Relaxed crystal structures

Tl3AsSe4 (Pnma), relaxed in r2SCAN+rVV10:
{"group": "Pnma", "cell": {"a": 9.147, "b": 11.038, "c": 9.403}, "sites": [["Tl", "4c", 0.1065, 0.25, 0.1146], ["Tl", "8d", 0.0645, 0.5491, 0.3081], ["As", "4c", 0.2154, 0.25, 0.5279], ["Se", "4c", 0.1879, 0.25, 0.7761], ["Se", "4c", 0.4812, 0.25, 0.0724], ["Se", "8d", 0.1534, 0.5773, 0.9654]]}

Ca3PbSe4 (R-3m), relaxed in r2SCAN+rVV10:
{"group": "R-3m", "cell": {"a": 4.213, "c": 41.636}, "sites": [["Pb", "3a", 0, 0, 0], ["Ca", "3b", 0, 0, 0.5], ["Ca", "6c", 0, 0, 0.2481], ["Se", "6c", 0, 0, 0.3783], ["Se", "6c", 0, 0, 0.126]]}
